Relaxed structures: amorphous SiO2/HfO2 with an oxide layer of 75% Sr and 25% Gd

Each slab has the added oxide between SiO2 below and HfO2 above. Learned potentials melted, quenched and relaxed it. DFT then relaxed only its middle, for up to 12 steps.

A slab (Gd2Hf24O105Si24Sr6), relaxed in r2SCAN:
161
Lattice="10.5 0 0 0 10.5 0 0 0 29" pbc="T T F"
O 5.676 0.878 5.146
O 5.989 3.707 5.278
O 4.788 8.552 5.362
O 7.83 5.786 5.553
O 5.156 6.067 5.908
Si 5.959 2.256 6.028
O -0.001 6.681 6.001
O 2.629 6.923 6.04
Si 5.198 10.013 5.965
Si 6.423 5.077 6.054
Si 4.192 7.309 6.268
O 2.158 2.069 6.422
O 1.403 4.589 6.417
Si 8.938 6.659 6.408
O 8.448 8.192 6.401
O 8.978 0.225 6.636
O 3.774 10.405 6.634
O 7.445 2.252 6.651
Si 1.363 6.176 6.741
O 10.113 2.678 6.944
O 6.44 9.789 6.986
O 4.737 2.256 7.128
Si 1.163 3.161 7.104
Si 3.377 1.341 7.218
Si 8.837 1.728 7.248
Si 8.029 9.513 7.194
O 6.666 4.734 7.648
O 8.926 6.031 7.919
O 4.245 7.67 7.865
O 1.363 6.406 8.368
O 6.693 7.176 8.489
Si 7.486 5.762 8.602
O 2.813 1.052 8.715
O 1.645 3.34 8.659
O 8.263 9.516 8.804
O 8.643 1.626 8.856
Si 5.213 7.354 9.106
Si 2.209 2.267 9.68
Si 8.406 0.278 9.804
Si 1.618 6.622 9.964
O 5.254 8.755 10.037
O 7.573 5.151 10.081
O 5.119 5.966 10.055
O 3.011 7.365 10.22
O 1.122 1.458 10.479
O 7.028 0.223 10.639
Sr 2.485 9.709 10.627
O 3.279 2.919 10.655
O 0.514 7.645 10.726
O 9.687 0.022 10.751
O 5.772 3.352 10.791
Si 6.144 4.916 10.822
O 1.48 5.22 10.819
O 4.628 0.767 10.922
Si 5.68 9.973 11.107
Si 4.613 2.362 11.423
Si 10.437 1.205 11.614
O 9.417 2.491 11.551
Si 1.417 5.033 12.446
O 6.191 5.471 12.362
Si 0.643 7.793 12.386
Sr 4.14 7.076 12.548
O 5.345 9.349 12.553
O 8.675 4.946 12.672
O 2.069 8.474 12.699
Si 9.38 3.488 12.847
O 7.758 7.534 12.762
O 0.765 0.893 12.926
O 4.507 2.515 12.983
O 0.52 3.777 12.971
O 0.601 6.313 13.043
O 8.211 10.413 12.966
O 2.821 4.974 13.208
O 10.019 8.612 13.182
Si 7.547 5.986 13.262
Si 8.416 8.888 13.447
O 8.617 2.699 13.999
Gd 2.509 2.394 14.26
O 3.185 0.457 14.742
Hf 8.27 0.835 14.831
Sr 6.06 3.5 14.785
O 7.171 5.845 14.787
Gd 5.019 9.968 14.832
Sr 1.265 9.595 14.925
O 6.347 1.111 15.003
O 7.969 9.081 15.002
Sr 1.865 5.503 15.623
O 10.074 0.642 15.746
O 0.982 3.14 15.773
O 3.902 3.254 15.824
O 3.991 8.098 15.751
O 0.755 7.519 16.146
O 8.169 2.097 16.533
Hf 10.249 2.226 16.944
Sr 7.389 7.678 16.946
O 5.617 9.626 17.468
O 2.138 9.616 17.628
O 5.91 4.272 17.675
O 2.495 4.618 17.69
Hf 3.95 8.405 17.7
Hf 3.972 3.25 17.792
O 9.222 3.774 17.932
O 9.34 8.972 17.871
Hf 0.668 8.108 17.953
Hf 7.305 2.803 18.171
O 5.202 7 18.336
O 5.481 1.843 18.409
O 2.795 1.871 18.543
O 0.17 1.092 18.608
O 2.529 7.271 18.669
O 7.754 6.308 18.913
O 0.204 6.386 18.852
Hf 5.898 0.048 19.238
O 7.774 1.158 19.164
Hf 2.076 0.271 19.273
Hf 5.943 5.509 19.314
Hf 9.215 10.261 19.346
Hf 9.29 5.109 19.379
Hf 2.09 5.44 19.376
O 4.048 4.439 19.745
O 3.994 9.721 19.652
O 7.458 3.983 19.883
O 0.583 4.151 19.932
O 7.425 9.307 19.867
O 0.55 9.352 19.871
O 2.264 0.106 21.472
O 5.764 0.11 21.472
O 9.257 0.111 21.473
O 2.265 5.356 21.471
O 5.763 5.359 21.471
O 9.256 5.36 21.471
O 2.269 2.83 21.663
O 5.769 2.833 21.669
O 9.268 2.834 21.669
O 2.269 8.081 21.664
O 5.77 8.083 21.669
O 9.267 8.085 21.669
Hf 0.519 3.947 21.955
Hf 4.019 3.948 21.955
Hf 7.517 3.95 21.958
Hf 0.519 9.197 21.956
Hf 4.02 9.197 21.957
Hf 7.517 9.2 21.96
Hf 2.269 1.361 23.055
Hf 5.769 1.362 23.058
Hf 9.267 1.364 23.058
Hf 2.269 6.61 23.054
Hf 5.769 6.61 23.057
Hf 9.267 6.613 23.057
O 0.515 0.068 23.425
O 4.019 0.067 23.428
O 7.514 0.071 23.433
O 0.515 5.317 23.423
O 4.018 5.316 23.427
O 7.513 5.32 23.43
O 0.521 2.509 23.482
O 4.016 2.509 23.482
O 7.52 2.512 23.484
O 0.521 7.758 23.481
O 4.018 7.758 23.483
O 7.52 7.761 23.484

A slab (Gd2Hf24O105Si24Sr6), relaxed in r2SCAN:
161
Lattice="10.5 0 0 0 10.5 0 0 0 29" pbc="T T F"
O 1.223 1.496 5.223
O 0.797 4.043 5.216
O 8.543 4.627 5.192
O 10.306 6.548 5.214
O 3.434 2.932 5.507
O 5.775 4.204 5.453
O 0.224 9.252 5.551
Si 10.056 5 5.696
Si 1.808 2.898 5.832
Si 1.114 0.074 6.004
Si 7.151 4.893 6.016
O 6.842 6.506 6.048
O 2.092 7.518 6.044
Si 0.482 7.724 6.096
O 2.669 10.062 6.057
Si 4.738 3.371 6.41
O 4.549 8.046 6.354
Si 3.081 8.616 6.692
Si 5.918 7.465 6.985
O 5.706 2.26 7.18
O 10.038 4.964 7.327
O 0.391 0.531 7.372
O 1.788 3.089 7.469
O 7.397 4.171 7.463
O 6.677 8.809 7.467
O 8.363 1.619 7.557
O 4.088 4.281 7.606
O 0.072 7.45 7.671
Si 7.131 2.637 7.947
Si 9.507 0.617 8.18
Si 2.647 4.184 8.342
O 1.87 5.605 8.331
O 5.611 6.534 8.277
O 2.691 8.867 8.257
O 8.942 9.605 8.284
Si 0.286 5.98 8.352
Si 7.537 9.067 8.812
O 7.852 7.54 9.295
O 7.076 2.465 9.568
Si 6.597 6.583 9.646
O 9.495 1.12 9.758
O 2.683 3.535 9.786
O 10.038 5.974 9.758
Si 2.83 9.084 9.888
O 4.424 9.325 10.094
O 6.875 9.779 10.088
O 7.384 5.291 10.294
O 2.207 0.026 10.428
O 9.326 3.576 10.377
Si 8.512 2.193 10.49
Si 9.011 5.127 10.664
O 5.774 7.31 10.844
O 2.244 7.911 10.794
Si 5.702 8.996 11.002
Si 2.465 3.651 11.396
Gd 5.532 2.668 11.487
O 3.947 4.141 11.828
O 1.358 4.729 11.826
Si 2.609 0.723 11.887
O 7.858 1.98 11.922
O 1.941 2.231 11.927
O 4.226 1.055 11.985
O 9.389 5.5 12.181
Sr 0.355 8.72 12.343
O 5.833 9.339 12.518
Sr 3.515 6.554 12.555
Si 0.369 5.367 13.004
O 1.941 10.399 13.076
O 1.186 6.703 13.386
O 5.811 2.814 13.609
O 9.341 7.822 13.996
Gd 5.783 0.386 14.12
Sr 8.692 2.963 14.223
O 0.057 4.506 14.31
O 4.393 5.016 14.553
O 4.023 7.46 14.728
O 7.578 9.714 14.848
Si 5.231 3.683 14.869
Si 8.191 8.205 15.021
O 3.989 10.172 15.036
O 9.972 0.997 15.063
O 7.026 7.111 15.209
Sr 1.901 0.919 15.479
O 6.546 4.399 15.627
O 7.063 1.484 15.665
Si 3.72 8.733 15.684
Sr 0.421 6.708 15.846
Hf 5.35 6.344 15.901
O 4.705 2.706 16.047
Hf 8.69 0.339 16.293
O 2.196 8.591 16.278
O 9.044 8.518 16.446
O 4.931 8.408 16.756
O 8.662 2.341 17.149
Hf 6.618 2.904 17.124
O 2.855 0.306 17.712
O 4.628 5.792 17.692
O 10.444 5.154 17.935
O 10.212 10.328 17.936
O 7.354 10.017 18.099
O 7.501 4.401 18.236
O 7.185 7.414 18.188
Hf 2.033 9.175 18.331
O 0.453 7.791 18.538
Hf 8.938 8.58 18.53
Hf 9.47 3.506 18.567
O 5.956 1.974 18.75
Hf 5.573 8.599 18.675
O 0.717 2.468 18.947
O 3.49 8.008 18.99
Sr 3.559 1.725 19.488
Hf 7.211 5.889 19.635
Hf 3.962 6.022 19.614
Hf 0.017 0.809 19.707
Hf 7.19 0.758 19.719
Hf 0.193 6.108 19.669
O 8.796 1.975 19.82
O 8.909 7.142 19.921
O 2.059 5.275 20.025
O 5.605 7.195 20.061
O 5.544 10.04 20.101
O 1.7 10.139 20.104
O 5.426 4.711 20.175
O 9.117 4.713 20.201
O 8.909 9.908 20.171
O 0.196 0.725 21.805
O 3.702 0.721 21.799
O 7.207 0.722 21.799
O 0.205 5.977 21.813
O 3.712 5.976 21.805
O 7.206 5.974 21.808
O 3.706 3.448 21.99
O 7.205 3.447 21.999
O 0.203 3.451 22.003
O 0.201 8.696 22.005
O 3.702 8.696 21.998
O 7.206 8.694 22.001
Hf 1.956 4.567 22.289
Hf 5.456 4.565 22.287
Hf 8.953 4.566 22.295
Hf 1.952 9.813 22.288
Hf 5.454 9.81 22.282
Hf 8.952 9.814 22.289
Hf 0.202 1.978 23.389
Hf 3.704 1.978 23.381
Hf 7.203 1.974 23.386
Hf 0.203 7.23 23.399
Hf 3.705 7.227 23.392
Hf 7.204 7.226 23.395
O 1.952 0.686 23.756
O 5.455 0.682 23.751
O 8.95 0.683 23.762
O 1.957 3.127 23.811
O 5.451 3.124 23.812
O 8.951 3.125 23.819
O 1.962 5.935 23.764
O 5.455 5.932 23.765
O 8.953 5.934 23.77
O 1.953 8.378 23.819
O 5.453 8.376 23.815
O 8.951 8.377 23.823

A slab (Gd2Hf24O105Si24Sr6), relaxed in r2SCAN:
161
Lattice="10.5 0 0 0 10.5 0 0 0 29" pbc="T T F"
O 4.267 8.167 5.11
O 4.216 2.88 5.238
O 5.078 5.465 5.163
O 3.462 0.288 5.353
O 1.594 2.156 5.632
O 9.48 2.924 5.55
O 6.843 3.628 5.602
O 1.657 8.867 5.749
Si 5.203 6.975 5.789
Si 3.172 1.799 5.909
Si 5.261 3.991 5.863
O 6.788 7.422 5.891
Si 3.259 9.254 5.86
O 10.28 0.239 5.985
O 8.656 5.58 6.073
O 9.494 8.159 6.121
Si 0.085 1.847 6.181
Si 8.335 3.964 6.177
Si 0.212 9.227 6.472
Si 8.275 7.118 6.553
O 4.516 6.729 7.229
O 3.715 9.208 7.431
O 3.427 1.845 7.52
O 4.916 3.97 7.476
O 0.013 2.103 7.783
O 8.313 3.641 7.758
O 0.502 9.185 8.091
O 8.092 7.309 8.173
Si 3.869 7.798 8.228
Si 4.4 2.756 8.449
Si 9.313 2.744 8.651
O 2.362 7.375 8.656
O 5.733 1.923 8.844
O 8.428 1.446 9.147
O 10.382 6.989 9.125
Si 1.029 8.119 9.213
Si 8.847 7.045 9.568
O 4.636 8.128 9.613
Si 6.919 1.389 9.819
O 3.702 3.187 9.836
O 10.088 3.457 9.879
O 6.65 10.347 10.273
O 8.743 5.632 10.363
O 8.274 8.235 10.513
O 1.063 8.845 10.607
Si 10.023 4.754 10.905
O 0.932 5.562 11.049
Sr 0.162 0.456 11.101
O 7.169 2.364 11.078
Si 4.284 8.154 11.21
Si 7.138 9.125 11.246
Si 3.546 2.915 11.452
O 3.451 6.785 11.531
O 2.716 1.511 11.648
O 5.875 8.198 11.788
O 3.655 9.494 11.839
O 2.836 4.215 12.069
Si 2.249 5.736 12.052
O 4.947 2.844 12.232
O 9.65 4.101 12.327
Si 6.522 2.718 12.537
O 7.932 9.754 12.511
Si 2.864 0.166 12.727
O 1.337 10.245 13.01
O 7.136 4.115 13.076
O 8.629 6.363 13.408
O 6.8 1.461 13.493
Si 8.631 4.76 13.467
O 1.835 6.19 13.511
Sr 0.313 8.022 13.829
Si 7.772 0.203 13.893
O 3.664 0.604 14.023
O 9.238 0.703 14.242
Sr 6.594 7.333 14.289
O 9.176 4.117 14.833
O 7.085 9.732 15.002
Gd 0.114 2.186 15.206
O 2.227 2.766 15.254
Sr 2.968 5.024 15.551
O 4.731 6.781 15.88
O 1.816 8.094 15.899
Hf 3.417 1.325 15.957
O 7.139 5.533 15.97
O 10.231 6.528 16.029
O 5.132 2.21 16.31
O 4.305 9.979 16.347
O 0.938 0.577 16.551
Hf 8.989 5.149 16.736
Hf 3.673 8.236 16.8
Si 0.894 7.212 16.948
O 10.097 3.365 16.964
Gd 6.441 10.255 17.139
Hf 6.035 6.065 17.517
O 1.89 6.126 17.579
O 4.443 4.735 17.707
O 5.638 8.135 17.849
O 8.43 9.481 17.853
O 3.433 1.619 18.049
O 0.242 8.227 18.027
Hf 10.44 10.25 18.006
O 8.035 6.606 18.064
Hf 5.141 2.895 18.264
O 9.292 1.323 18.569
O 6.563 1.503 18.608
O 6.774 4.332 18.593
O 3.259 8.437 18.662
O 9.629 4.933 18.761
Hf 10.211 3.049 18.938
O 1.289 10.495 19.428
Hf 8.108 8.258 19.524
Sr 2.805 4.904 19.581
O 1.45 2.849 19.728
O 6.644 9.687 19.827
Hf 2.776 1.261 19.907
Hf 7.983 5.242 19.93
Hf 4.912 8.385 19.879
Hf 7.88 0.955 19.996
O 6.574 6.88 19.985
O 4.216 2.897 20.183
Sr 1.387 8.08 20.152
O 8.775 3.083 20.412
O 9.193 9.936 20.395
O 3.941 6.771 20.518
O 9.271 6.811 20.477
O 4.016 10.174 20.483
O 2.69 1.382 22.073
O 7.94 1.379 22.074
O 2.69 4.88 22.075
O 7.937 4.881 22.075
O 2.69 8.381 22.073
O 7.94 8.377 22.073
O 5.217 1.382 22.274
O 10.47 1.378 22.273
O 5.218 4.884 22.273
O 10.467 4.876 22.274
O 5.218 8.382 22.272
O 10.468 8.379 22.271
Hf 4.107 3.132 22.558
Hf 9.357 3.127 22.559
Hf 4.106 6.633 22.558
Hf 9.357 6.628 22.558
Hf 4.107 10.13 22.558
Hf 9.358 10.129 22.558
Hf 1.446 1.377 23.661
Hf 6.692 1.38 23.661
Hf 1.443 4.876 23.661
Hf 6.692 4.881 23.662
Hf 1.442 8.377 23.66
Hf 6.695 8.38 23.66
O 2.741 3.129 24.031
O 7.988 3.129 24.03
O 2.741 6.631 24.032
O 7.991 6.632 24.033
O 2.741 10.129 24.031
O 7.99 10.132 24.03
O 0.3 3.126 24.086
O 5.547 3.133 24.086
O 0.3 6.628 24.083
O 5.55 6.634 24.085
O 0.3 10.127 24.085
O 5.549 10.13 24.085

A slab (Gd2Hf24O105Si24Sr6), relaxed in r2SCAN:
161
Lattice="10.5 0 0 0 10.5 0 0 0 29" pbc="T T F"
O 6.141 0.869 5.11
O 4.824 8.987 5.231
O 6.362 3.542 5.337
O 5.346 5.989 5.288
O 8.602 1.873 5.397
O 3.577 0.885 5.731
Si 7.016 2.098 5.737
Si 4.957 0.007 5.838
O 0.947 1.643 5.871
O 10.083 3.88 5.86
O 9.335 6.486 5.921
Si 5.143 7.518 5.898
O 1.465 5.712 5.965
Si 9.977 2.309 6.206
Si 5.979 4.816 6.267
Si 10.425 5.354 6.417
O 6.708 7.78 6.378
O 1.809 9.721 6.523
Si 2.174 0.802 6.551
Si 7.979 6.825 6.797
O 3.753 7.246 6.761
O 7.331 5.355 6.986
Si 2.366 6.455 7.115
O 6.782 2.084 7.35
O 5.356 10.391 7.436
O 5.014 4.557 7.547
O 1.222 7.476 7.661
O 9.706 1.882 7.753
Si 1.21 9.049 7.87
O 10.347 5.186 8.032
O 2.41 1.189 8.147
O 8.545 7.534 8.116
O 10.334 9.829 8.146
Si 6.513 0.741 8.207
O 2.702 5.34 8.242
O 7.905 10.429 8.226
Si 9.359 0.531 8.587
Si 4.13 4.897 8.863
O 2.075 9.4 9.255
Si 2.487 0.472 9.602
Si 10.493 4.841 9.606
O 4.737 6.228 9.565
O 6.104 1.27 9.657
O 0.028 3.254 9.72
Si 8.604 7.148 9.741
O 4.003 3.691 9.891
O 9.417 0.936 10.147
O 9.143 5.611 10.14
O 3.842 0.45 10.414
O 7.093 7.007 10.439
O 1.395 1.114 10.625
O 9.393 8.238 10.563
O 1.155 5.305 10.668
Si 0.005 2.008 10.756
Si 5.637 6.456 10.883
Si 5.284 0.931 11.037
Si 4.474 3.786 11.452
O 5.64 4.956 11.599
Sr 0.997 8.818 11.781
O 5.035 2.357 11.856
O 5.091 7.577 11.892
O 6.023 10.419 11.942
Si 1.9 5.305 12.142
O 2.62 6.763 12.068
O 10.203 2.551 12.192
O 3.146 4.202 12.305
Sr 7.624 8.897 12.329
Sr 8.976 4.732 12.897
Si 3.79 7.603 12.962
O 3.058 8.986 13.237
O 9.849 9.841 13.306
O 0.927 5.125 13.397
O 9.357 7.233 13.65
Sr 10.266 1.558 14.35
O 4.231 6.804 14.259
Si 9.662 8.652 14.415
O 8.528 3.122 14.534
O 8.215 9.017 15.178
Sr 4.044 4.619 15.309
O 0.5 8.444 15.283
Gd 0.419 6.214 15.456
Sr 3.138 8.393 15.915
O 6.264 4.687 15.967
O 6.325 0.23 16.126
O 2.373 5.977 16.224
O 9.144 0.688 16.255
Hf 7.845 3.682 16.293
O 9.249 5.17 16.289
Si 7.833 10.196 16.252
O 7.407 2.129 17.788
O 4.013 9.878 17.818
O 4.019 4.538 17.879
O 7.895 9.852 17.87
O 0.806 1.841 18.036
O 4.128 1.846 18.033
O 0.698 4.602 18.047
O 0.6 7.098 17.967
O 4.049 7.213 17.968
O 0.855 9.843 17.988
Hf 5.788 0.638 18.133
Gd 5.933 5.817 18.134
O 7.863 7.141 18.063
O 7.806 4.565 18.175
Hf 9.697 0.504 18.31
Hf 2.417 5.764 18.301
Hf 9.458 5.751 18.435
Hf 2.462 0.548 18.527
Hf 4.175 3.256 19.538
Hf 0.721 8.39 19.541
Hf 4.222 8.447 19.529
Hf 7.711 8.428 19.53
O 5.951 9.599 19.45
Hf 0.704 3.246 19.565
Hf 7.617 3.159 19.605
O 9.502 9.55 19.718
O 2.443 4.325 19.834
O 5.886 4.278 19.762
O 9.386 1.766 19.885
O 9.472 4.294 19.893
O 2.486 9.578 19.886
O 5.968 1.742 19.95
O 2.405 7.047 19.968
O 9.497 7.056 20.046
O 5.928 7.161 20.006
O 2.451 1.816 20.058
O 0.693 2.943 21.665
O 4.186 2.945 21.663
O 7.694 2.942 21.662
O 0.691 8.192 21.66
O 4.186 8.195 21.66
O 7.694 8.193 21.657
O 7.696 5.667 21.849
O 0.696 0.416 21.854
O 4.194 0.42 21.854
O 7.696 0.418 21.855
O 0.697 5.665 21.855
O 4.194 5.669 21.855
Hf 2.444 1.537 22.147
Hf 5.946 1.535 22.146
Hf 9.446 1.534 22.147
Hf 2.444 6.786 22.146
Hf 5.947 6.784 22.141
Hf 9.447 6.784 22.142
Hf 0.696 4.199 23.249
Hf 4.194 4.202 23.246
Hf 7.697 4.201 23.242
Hf 0.695 9.448 23.244
Hf 7.695 9.447 23.242
Hf 4.194 9.451 23.244
O 2.444 2.909 23.619
O 5.944 2.91 23.614
O 9.445 2.907 23.617
O 2.442 8.159 23.615
O 5.945 8.158 23.609
O 9.444 8.156 23.612
O 2.446 0.101 23.673
O 5.945 0.099 23.672
O 9.446 0.097 23.674
O 9.444 5.35 23.671
O 2.447 5.352 23.676
O 5.948 5.35 23.669

A slab (Gd2Hf24O105Si24Sr6), relaxed in r2SCAN:
161
Lattice="10.5 0 0 0 10.5 0 0 0 29" pbc="T T F"
O 1.266 4.502 5.17
O 9.204 5.132 5.347
O 0.423 7.21 5.279
O 2.024 1.841 5.496
O 6.231 4.824 5.535
O 7.524 7.031 5.604
O 1.295 9.807 5.563
Si 0.225 5.643 5.735
O 9.134 9.117 5.718
O 6.347 9.361 5.685
O 3.734 3.728 5.879
Si 7.704 5.474 5.942
Si 2.143 3.384 5.999
Si 0.193 8.676 6.003
O 3.873 10.435 6.087
Si 2.305 0.413 6.229
Si 7.675 8.526 6.165
Si 4.957 4.532 6.564
Si 5.14 9.681 6.76
O 4.251 5.845 7.202
O 0.579 5.734 7.329
O 1.551 3.405 7.541
O 7.866 5.01 7.49
O 4.654 8.32 7.5
O 0.396 8.59 7.595
O 2.048 0.667 7.813
O 5.615 3.677 7.78
O 7.579 8.41 7.791
O 5.914 10.472 7.962
O 7.849 2.363 8.229
Si 7.139 3.821 8.309
Si 4.088 7.032 8.289
Si 1.022 4.642 8.453
O 2.556 7.418 8.64
Si 7.001 9.549 8.785
O 10.295 1.324 8.858
Si 1.189 8.236 8.943
Si 1.299 0.764 9.243
Si 8.768 1.48 9.288
O 8.204 10.468 9.305
O 2.271 4.958 9.369
O 10.221 4.68 9.514
O 4.91 6.659 9.64
O 0.088 7.379 9.821
O 1.217 9.659 9.776
O 7.112 4.17 9.867
O 6.348 8.805 10.018
O 1.968 1.638 10.347
Sr 3.647 3.273 10.302
Si 10.16 5.969 10.532
O 8.753 1.854 10.899
O 8.579 6.049 11.04
Si 7.402 4.94 11.25
Si 4.874 6.6 11.271
O 3.323 6.522 11.649
Si 6.212 9.129 11.599
O 6.275 1.904 11.75
O 5.889 5.372 11.682
O 4.963 10.166 11.738
O 0.592 6.024 11.856
Sr 9.872 9.703 11.891
Si 7.791 2.248 12.155
O 2.393 4.154 12.165
O 5.542 7.762 12.198
O 7.573 9.578 12.234
O 7.935 3.864 12.361
Si 2.107 5.691 12.386
Si 5.107 1.053 12.543
O 3.839 1.941 12.465
O 0.245 1.002 13.275
Gd 1.973 2.453 13.437
O 8.063 1.567 13.618
O 2.225 6.184 13.921
O 5.599 0.67 14.077
O 0.059 9.189 14.448
Si 0.622 0.222 14.645
Si 7.136 0.643 14.683
O 0.659 3.869 14.733
O 2.252 0.22 14.766
O 7.575 9.642 15.024
O 3.251 3.333 15.163
Sr 2.09 8.214 15.382
Hf 2.143 4.859 15.508
Sr 5.711 8.074 15.511
Sr 9.101 3.148 15.593
O 10.489 0.938 15.968
O 7.128 1.552 16.016
O 0.362 6.663 16.104
Gd 9.178 8.434 16.084
O 7.602 6.924 16.24
O 3.454 6.447 16.289
Sr 3.799 1.309 16.489
O 1.826 4.646 17.611
O 1.639 9.757 17.598
O 5.741 10.024 17.566
O 8.937 4.811 17.747
O 8.864 10.026 17.745
O 9.03 2.078 17.833
O 5.44 7.413 17.791
O 5.597 4.986 17.913
Hf 0.214 6.007 17.929
Hf 0.296 0.855 18.032
Hf 7.101 1.039 18.03
O 2.025 1.955 18.058
O 5.341 2.143 18.147
Hf 7.239 6.262 18.096
Hf 3.814 6.189 18.21
O 9.359 7.428 18.311
O 1.742 7.109 18.611
Hf 5.453 8.922 19.247
Hf 1.807 3.467 19.317
Hf 8.998 3.466 19.341
Hf 5.659 3.618 19.364
Hf 2.159 8.937 19.355
Hf 8.8 8.97 19.429
O 7.178 7.728 19.508
O 7.302 2.404 19.604
O 3.848 7.666 19.591
O 0.175 2.286 19.656
O 3.683 4.548 19.686
O 0.245 4.846 19.77
O 7.316 4.923 19.822
O 0.222 9.951 19.773
O 3.752 10.144 19.813
O 7.187 10.243 19.803
O 1.989 3.712 21.465
O 5.492 3.704 21.468
O 8.988 3.707 21.465
O 1.984 8.958 21.465
O 5.49 8.954 21.47
O 8.98 8.957 21.468
O 1.989 0.982 21.666
O 5.489 0.979 21.673
O 8.987 0.982 21.669
O 1.987 6.234 21.651
O 5.486 6.228 21.658
O 8.984 6.232 21.655
Hf 0.235 5.117 21.943
Hf 3.735 5.115 21.948
Hf 7.236 5.113 21.948
Hf 0.236 10.368 21.954
Hf 3.737 10.368 21.961
Hf 7.238 10.365 21.962
Hf 1.985 7.698 23.044
Hf 5.487 7.695 23.049
Hf 8.985 7.696 23.047
Hf 5.49 2.45 23.055
Hf 1.989 2.454 23.051
Hf 8.991 2.453 23.053
O 0.238 3.743 23.416
O 3.736 3.741 23.42
O 7.241 3.74 23.423
O 0.232 8.987 23.419
O 3.731 8.986 23.423
O 7.234 8.984 23.428
O 0.24 1.302 23.482
O 3.738 1.302 23.487
O 7.24 1.3 23.489
O 0.237 6.547 23.471
O 3.733 6.546 23.474
O 7.236 6.544 23.475

A slab (Gd2Hf24O105Si24Sr6), relaxed in r2SCAN:
161
Lattice="10.5 0 0 0 10.5 0 0 0 29" pbc="T T F"
O 4.432 2.27 5.09
O 1.666 3.479 5.207
O 6.175 0.134 5.375
O 9.395 3.806 5.434
O 7.003 2.709 5.508
Si 5.783 1.675 5.817
Si 3.135 2.977 5.823
O 8.606 9.774 5.759
O 6.801 7.912 6.032
O 7.207 5.324 6.05
O 0.163 8.031 6.082
Si 0.353 3.848 6.159
Si 7.929 3.869 6.161
Si 7.053 9.508 6.202
O 0.58 0.2 6.316
O 3.737 4.37 6.388
O 2.503 6.864 6.535
Si 10.016 9.482 6.499
O 2.725 1.775 6.829
O 0.433 5.36 6.775
Si 6.63 6.561 6.937
Si 0.928 6.899 6.988
Si 3.577 5.791 7.134
O 5.041 6.431 7.226
Si 1.262 1.297 7.318
O 0.365 2.667 7.305
O 5.627 1.62 7.452
O 8.175 3.65 7.747
O 6.676 9.743 7.775
O 9.646 9.429 8.067
O 7.392 6.573 8.382
Si 6.426 0.661 8.509
O 0.65 7.372 8.543
O 2.892 5.455 8.566
O 1.536 0.612 8.747
O 7.923 1.244 8.772
Si 7.945 2.862 9.134
Si 10.314 8.55 9.258
O 5.584 0.302 9.817
O 6.496 3.221 9.852
Si 8.123 6.681 9.877
O 9.279 5.538 10.016
O 9.23 3.012 10.09
Si 2.664 4.972 10.106
O 9 8.067 10.054
Si 1.52 0.302 10.323
O 3.74 3.68 10.262
O 1.149 4.291 10.322
O 0.716 9.347 10.344
Si 10.061 4.292 10.69
O 3.087 0.252 10.77
Si 5.226 3.372 10.907
Sr 4.86 7.513 11.045
O 2.952 6.154 11.081
O 7.111 6.709 11.08
Si 4.674 0.371 11.182
O 0.703 1.302 11.221
O 4.931 1.931 11.681
Sr 9.064 0.277 11.794
O 5.545 4.528 11.957
O 5.031 9.705 12.171
O 9.83 4.252 12.315
Sr 2.464 2.452 12.6
O 8.198 2.177 12.928
O 4.898 6.748 13.269
Si 9.376 3.091 13.445
Si 4.877 5.138 13.404
Sr 7.702 6.28 13.504
O 3.531 4.327 13.713
O 0.282 2.323 13.833
O 2.107 0.391 13.892
O 9.911 10.344 13.955
Sr 3.174 8.451 14.323
Si 0.659 0.764 14.437
O 6.076 4.763 14.448
O 1.163 7.096 14.4
O 8.881 3.977 14.758
O 8.973 7.815 14.928
Si 10.429 7.272 15.399
Gd 6.165 2.822 15.462
Sr 2.332 5.017 15.709
O 4.279 2.058 16.038
O 0.489 0.763 16.065
O 10.234 5.735 16.058
Gd 9.038 10.099 16.09
O 7.674 1.413 16.231
Si 9.656 4.226 16.21
O 3.806 7.044 16.201
O 0.472 3.333 16.345
O 0.391 8.154 16.711
O 8.726 3.912 17.498
O 5.957 3.273 17.726
Hf 0.813 1.966 17.83
O 2.498 3.224 17.892
O 8.435 9.016 17.916
Hf 4.144 1.977 17.98
O 2.415 0.703 18.062
O 2.26 5.828 18.065
O 5.965 5.963 18.106
Hf 4.127 7.014 18.075
O 5.877 0.794 18.203
O 9.428 0.993 18.163
Hf 7.574 1.991 18.233
O 9.311 6.433 18.462
Hf 0.768 7.213 18.474
O 5.56 8.432 18.498
Hf 7.451 7.359 18.694
O 2.677 8.284 18.764
O 0.405 3.452 19.288
Hf 5.855 4.51 19.538
Hf 2.365 4.45 19.556
Hf 9.298 4.69 19.568
O 0.375 8.761 19.626
Hf 9.248 9.963 19.61
O 4.196 3.303 19.671
O 7.645 3.42 19.729
Hf 2.189 9.989 19.652
Hf 5.937 9.967 19.678
O 7.597 0.735 20.038
O 4.065 5.842 19.985
O 4.07 0.306 20.076
O 0.588 0.71 20.07
O 0.661 5.854 20.108
O 7.506 5.899 20.142
O 7.585 8.669 20.178
O 2.323 4.714 21.73
O 5.822 4.717 21.728
O 9.331 4.715 21.73
O 2.324 9.964 21.729
O 5.825 9.968 21.729
O 9.331 9.964 21.73
O 2.323 1.992 21.925
O 5.82 1.995 21.922
O 9.321 1.992 21.927
O 2.32 7.242 21.929
O 5.819 7.244 21.926
O 9.317 7.241 21.928
Hf 0.572 0.879 22.213
Hf 4.071 0.881 22.213
Hf 7.57 0.882 22.214
Hf 0.569 6.129 22.216
Hf 4.069 6.131 22.215
Hf 7.568 6.131 22.216
Hf 2.323 3.466 23.314
Hf 5.821 3.466 23.313
Hf 9.324 3.466 23.314
Hf 2.321 8.716 23.315
Hf 5.82 8.717 23.314
Hf 9.321 8.715 23.315
O 0.572 2.32 23.737
O 4.073 2.32 23.739
O 7.569 2.321 23.738
O 0.573 4.76 23.689
O 4.071 4.762 23.687
O 7.572 4.76 23.685
O 0.568 7.569 23.739
O 4.071 7.571 23.74
O 7.566 7.57 23.742
O 0.572 10.009 23.687
O 4.07 10.011 23.686
O 7.572 10.011 23.684
